Relaxed structures from a DFT study of Hf(N(CH3)2) adsorbed on Si-terminated HfSi(210) (axes b < c < a)

They can include metastable forms and reference structures, such as a clean host or a free molecule. Learned potentials proposed many of the starting structures, and made any amorphous part.

A slab (C2H6Hf25NSi24), relaxed in rev-vdW-DF2 with the first 20 atoms held:
58
Lattice="11.48 0 0 -4.7718 9.3161 0 0 0 25" pbc="T T F"
Si 0.788 1.233 6
Si 4.815 4.577 6
Si -1.598 5.891 6
Si 2.429 9.235 6
Hf 9.566 1.217 6.156
Hf 3.223 2.393 6.156
Hf 7.18 5.875 6.156
Hf 0.837 7.051 6.156
Hf 6.514 2.595 6.669
Hf 0.172 3.771 6.669
Hf 4.129 7.253 6.669
Hf -2.214 8.428 6.669
Si 4.923 0.411 6.825
Si 8.95 3.754 6.825
Si 2.537 5.069 6.825
Si 6.564 8.412 6.825
Si 2.329 3.303 8.543
Si 7.395 4.618 8.543
Si -0.057 7.961 8.543
Si 5.009 9.276 8.543
Hf 4.688 4.654 8.709
Hf 0.738 1.109 8.763
Hf -1.654 5.758 8.765
Hf 2.306 9.244 8.754
Hf 4.015 1.313 9.228
Hf 1.645 5.995 9.23
Hf 6.785 7.148 9.248
Si 6.473 2.498 9.301
Hf 9.201 2.48 9.261
Si 0.079 3.754 9.348
Si 4.066 7.184 9.421
Si -2.314 8.407 9.355
Si 4.882 3.304 10.97
Hf 2.225 3.325 11.199
Hf 7.299 4.488 11.242
Hf -0.151 7.986 11.193
Hf 4.978 9.205 11.202
Si -0.145 2.069 11.351
Si -2.55 6.715 11.351
Si 2.571 7.97 11.385
Hf 1.606 0.076 11.63
Hf 6.72 1.27 11.607
Hf -0.807 4.722 11.627
Hf 4.382 5.809 11.827
Si 1.564 5.851 12.012
Si 6.656 7.252 12.024
Si 9.042 2.529 12.102
Si 4.019 1.204 12.177
Hf 5.366 3.343 13.43
N 4.492 5.222 14.082
H 2.445 4.784 14.407
H 6.595 4.964 14.476
H 6.018 6.564 14.815
C 5.689 5.514 14.883
C 3.296 5.211 14.95
H 3.023 6.237 15.256
H 3.467 4.621 15.872
H 5.557 5.232 15.944

A slab (C2H6Hf25NSi24), relaxed in rev-vdW-DF2 with the first 20 atoms held:
58
Lattice="11.48 0 0 -4.7718 9.3161 0 0 0 25" pbc="T T F"
Si 0.788 1.233 6
Si 4.815 4.577 6
Si -1.598 5.891 6
Si 2.429 9.235 6
Hf 9.566 1.217 6.156
Hf 3.223 2.393 6.156
Hf 7.18 5.875 6.156
Hf 0.837 7.051 6.156
Hf 6.514 2.595 6.669
Hf 0.172 3.771 6.669
Hf 4.129 7.253 6.669
Hf -2.214 8.428 6.669
Si 4.923 0.411 6.825
Si 8.95 3.754 6.825
Si 2.537 5.069 6.825
Si 6.564 8.412 6.825
Si 2.329 3.303 8.543
Si 7.395 4.618 8.543
Si -0.057 7.961 8.543
Si 5.009 9.276 8.543
Hf 4.687 4.652 8.712
Hf 0.738 1.11 8.763
Hf -1.655 5.758 8.766
Hf 2.306 9.243 8.753
Hf 4.017 1.313 9.229
Hf 1.646 5.993 9.235
Hf 6.786 7.149 9.248
Si 6.474 2.499 9.3
Hf 9.202 2.48 9.259
Si 0.078 3.754 9.348
Si 4.067 7.182 9.421
Si -2.314 8.409 9.355
Si 4.885 3.302 10.976
Hf 2.224 3.324 11.193
Hf 7.303 4.488 11.24
Hf -0.151 7.989 11.193
Hf 4.977 9.205 11.202
Si -0.147 2.07 11.352
Si -2.547 6.717 11.352
Si 2.571 7.968 11.381
Hf 1.608 0.08 11.631
Hf 6.72 1.262 11.601
Hf -0.808 4.722 11.628
Hf 4.379 5.809 11.831
Si 1.563 5.854 12.023
Si 6.656 7.256 12.021
Si 9.031 2.532 12.106
Si 4.022 1.215 12.177
Hf 5.407 3.347 13.435
N 4.433 5.221 14.054
H 2.452 4.483 14.255
H 6.235 6.252 14.508
C 3.391 4.532 14.818
C 5.544 5.528 14.952
H 3.677 3.455 15.064
H 6.18 4.604 15.203
H 3.224 5.005 15.8
H 5.191 5.872 15.938

A slab (C2H6Hf25NSi24), relaxed in rev-vdW-DF2 with the first 20 atoms held:
58
Lattice="11.48 0 0 -4.7718 9.3161 0 0 0 25" pbc="T T F"
Si 0.788 1.233 6
Si 4.815 4.577 6
Si -1.598 5.891 6
Si 2.429 9.235 6
Hf 9.566 1.217 6.156
Hf 3.223 2.393 6.156
Hf 7.18 5.875 6.156
Hf 0.837 7.051 6.156
Hf 6.514 2.595 6.669
Hf 0.172 3.771 6.669
Hf 4.129 7.253 6.669
Hf -2.214 8.428 6.669
Si 4.923 0.411 6.825
Si 8.95 3.754 6.825
Si 2.537 5.069 6.825
Si 6.564 8.412 6.825
Si 2.329 3.303 8.543
Si 7.395 4.618 8.543
Si -0.057 7.961 8.543
Si 5.009 9.276 8.543
Hf 4.689 4.643 8.699
Hf 2.31 9.239 8.736
Hf 0.74 1.107 8.758
Hf -1.653 5.762 8.767
Hf 4.019 1.313 9.215
Hf 1.641 6.002 9.245
Si 6.482 2.48 9.346
Hf 9.193 2.48 9.251
Si 0.079 3.764 9.345
Hf 6.793 7.145 9.251
Si -2.317 8.405 9.349
Si 4.073 7.181 9.394
Si 4.885 3.297 10.967
Hf 2.236 3.356 11.212
Hf -0.157 7.998 11.188
Hf 4.987 9.203 11.198
Si -0.126 2.082 11.332
Hf 7.284 4.496 11.255
Si -2.558 6.718 11.362
Si 2.562 7.996 11.369
Hf 1.569 0.057 11.622
Hf -0.784 4.749 11.623
Hf 4.364 5.825 11.66
Hf 6.735 1.301 11.787
Si 9.093 2.558 12.031
Si 3.951 1.219 12.078
Si 1.599 5.867 12.073
Si 6.629 7.225 12.053
Hf 5.22 3.26 13.462
N 6.49 1.649 14.114
H 0.668 9.137 14.28
H 7.234 3.606 14.573
C 6.188 0.401 14.836
H 8.404 2.345 14.823
C 7.321 2.535 14.928
H 2.323 9.097 14.946
H 5.789 0.608 15.848
H 7.033 2.496 15.995

A slab (C2H6Hf25NSi24), relaxed in rev-vdW-DF2 with the first 20 atoms held:
58
Lattice="11.48 0 0 -4.7718 9.3161 0 0 0 25" pbc="T T F"
Si 0.788 1.233 6
Si 4.815 4.577 6
Si -1.598 5.891 6
Si 2.429 9.235 6
Hf 9.566 1.217 6.156
Hf 3.223 2.393 6.156
Hf 7.18 5.875 6.156
Hf 0.837 7.051 6.156
Hf 6.514 2.595 6.669
Hf 0.172 3.771 6.669
Hf 4.129 7.253 6.669
Hf -2.214 8.428 6.669
Si 4.923 0.411 6.825
Si 8.95 3.754 6.825
Si 2.537 5.069 6.825
Si 6.564 8.412 6.825
Si 2.329 3.303 8.543
Si 7.395 4.618 8.543
Si -0.057 7.961 8.543
Si 5.009 9.276 8.543
Hf -1.617 5.743 8.713
Hf 0.718 1.129 8.762
Hf 4.687 4.611 8.76
Hf 2.29 9.27 8.76
Hf 9.18 2.488 9.233
Hf 1.644 5.989 9.244
Hf 6.77 7.151 9.233
Hf 4.039 1.359 9.257
Si 6.45 2.53 9.347
Si -2.314 8.453 9.3
Si 0.078 3.762 9.416
Si 4.057 7.184 9.361
Si -2.588 6.69 10.972
Hf 2.253 3.322 11.199
Hf 7.354 4.519 11.201
Hf -0.217 7.957 11.24
Hf 4.979 9.188 11.201
Si 2.545 7.98 11.348
Si -0.149 2.084 11.388
Si 4.947 3.329 11.353
Hf 1.608 0.05 11.612
Hf 6.722 1.246 11.617
Hf 4.362 5.916 11.629
Hf -0.848 4.818 11.833
Si 9.024 2.512 12.011
Si 1.653 5.826 12.022
Si 3.985 1.202 12.101
Si 6.684 7.215 12.181
Hf -2.27 7.057 13.433
N -1.246 5.253 14.086
H 8.706 3.822 14.421
H -0.238 7.121 14.472
H 0.734 5.725 14.809
C -0.314 6.064 14.881
C -1.94 4.284 14.962
H -1.252 3.479 15.279
H -2.332 4.771 15.877
H -0.615 6.121 15.942

A slab (C2H6Hf25NSi24), relaxed in rev-vdW-DF2 with the first 20 atoms held:
58
Lattice="11.48 0 0 -4.7718 9.3161 0 0 0 25" pbc="T T F"
Si 0.788 1.233 6
Si 4.815 4.577 6
Si -1.598 5.891 6
Si 2.429 9.235 6
Hf 9.566 1.217 6.156
Hf 3.223 2.393 6.156
Hf 7.18 5.875 6.156
Hf 0.837 7.051 6.156
Hf 6.514 2.595 6.669
Hf 0.172 3.771 6.669
Hf 4.129 7.253 6.669
Hf -2.214 8.428 6.669
Si 4.923 0.411 6.825
Si 8.95 3.754 6.825
Si 2.537 5.069 6.825
Si 6.564 8.412 6.825
Si 2.329 3.303 8.543
Si 7.395 4.618 8.543
Si -0.057 7.961 8.543
Si 5.009 9.276 8.543
Hf 4.687 4.64 8.697
Hf 0.74 1.106 8.764
Hf -1.653 5.759 8.77
Hf 2.306 9.249 8.754
Hf 4.021 1.31 9.221
Hf 1.642 5.998 9.241
Hf 6.796 7.146 9.25
Si 6.471 2.498 9.319
Hf 9.199 2.485 9.257
Si 0.083 3.76 9.351
Si 4.073 7.178 9.397
Si -2.311 8.406 9.356
Si 4.892 3.3 10.979
Hf 2.24 3.34 11.206
Hf 7.309 4.492 11.246
Hf -0.15 7.99 11.194
Hf 4.989 9.198 11.198
Si -0.136 2.072 11.351
Si -2.549 6.716 11.369
Si 2.567 7.987 11.38
Hf 1.603 0.071 11.637
Hf -0.785 4.734 11.636
Hf 6.719 1.293 11.653
Hf 4.37 5.821 11.672
Si 6.642 7.23 12.04
Si 4.011 1.215 12.124
Si 9.065 2.532 12.071
Si 1.602 5.853 12.065
Hf 5.309 3.4 13.531
N 6.577 4.052 14.982
H 5.865 6.042 15.044
H 7.576 2.192 15.133
H 7.62 5.87 15.301
H 8.619 3.618 15.357
C 6.634 5.408 15.509
C 7.61 3.207 15.561
H 6.476 5.417 16.604
H 7.488 3.121 16.657
